Relaxed point defects in CaAl8Ni7 (R3m)

Each is one defect in a periodic cell, named by the atoms that it adds and removes. Nearby atoms may have rearranged, and its site needn't be the most stable one. Unless it was free, the lattice is the bulk crystal's, which may come from another functional.

One interstitial He atom (Al24Ca3HeNi21), relaxed in r2SCAN with the lattice free:
49
Lattice="0 6.9905 0.0124 -0.0001 2.302 -15.6409 -6.0838 -19.7782 15.6099" pbc="T T T"
Al -0.006 4.63 -13.635
Ni -2.026 -1.171 -9.633
Al -2.026 1.156 -8.78
Ni -2.026 -3.504 -7.977
Al -2.026 -1.168 -7.15
Ni -2.026 1.166 -6.291
Al -2.026 -3.49 -5.508
Al 0.001 6.996 -5.49
Ni -4.057 -4.647 -4.688
Ni -2.026 -1.156 -4.681
Al -4.054 -9.311 -3.783
Al -2.026 1.174 -3.758
Ni -4.051 -6.977 -3.092
Ni -2.026 -3.49 -3.086
Ni -0.002 7.004 -3.067
Al -4.07 -4.641 -2.252
Al -2.026 -1.173 -2.247
He -2.026 1.162 -0.445
Ca -6.053 -10.506 -0.024
Ca -4.084 -7.011 -0.018
Ca -2.026 -3.465 -0.012
Al -4.047 -11.653 1.981
Al -2.026 -1.157 2
Ni -6.082 -12.814 2.687
Ni -4.054 -9.319 2.693
Ni -2.026 -5.825 2.732
Al -6.078 -17.473 3.472
Al -4.058 -6.988 3.491
Al -2.026 -3.486 3.498
Ni -6.083 -15.14 4.378
Ni -4.054 -11.644 4.384
Ni -2.026 -1.156 4.404
Al -6.082 -12.805 5.166
Al -4.054 -9.309 5.172
Al -2.026 -5.813 5.189
Ni -6.081 -17.459 5.983
Ni -4.056 -6.974 6.001
Al -6.083 -15.128 6.834
Al -4.054 -11.633 6.84
Ni -6.082 -12.797 7.649
Ni -4.055 -9.302 7.656
Al -6.082 -17.451 8.465
Al -4.054 -6.965 8.484
Ni -6.082 -15.118 9.321
Ni -4.055 -11.622 9.327
Al -4.053 -9.287 10.126
Ni -6.08 -17.435 10.934
Al -6.083 -15.109 11.852
Al -6.067 -17.429 13.37
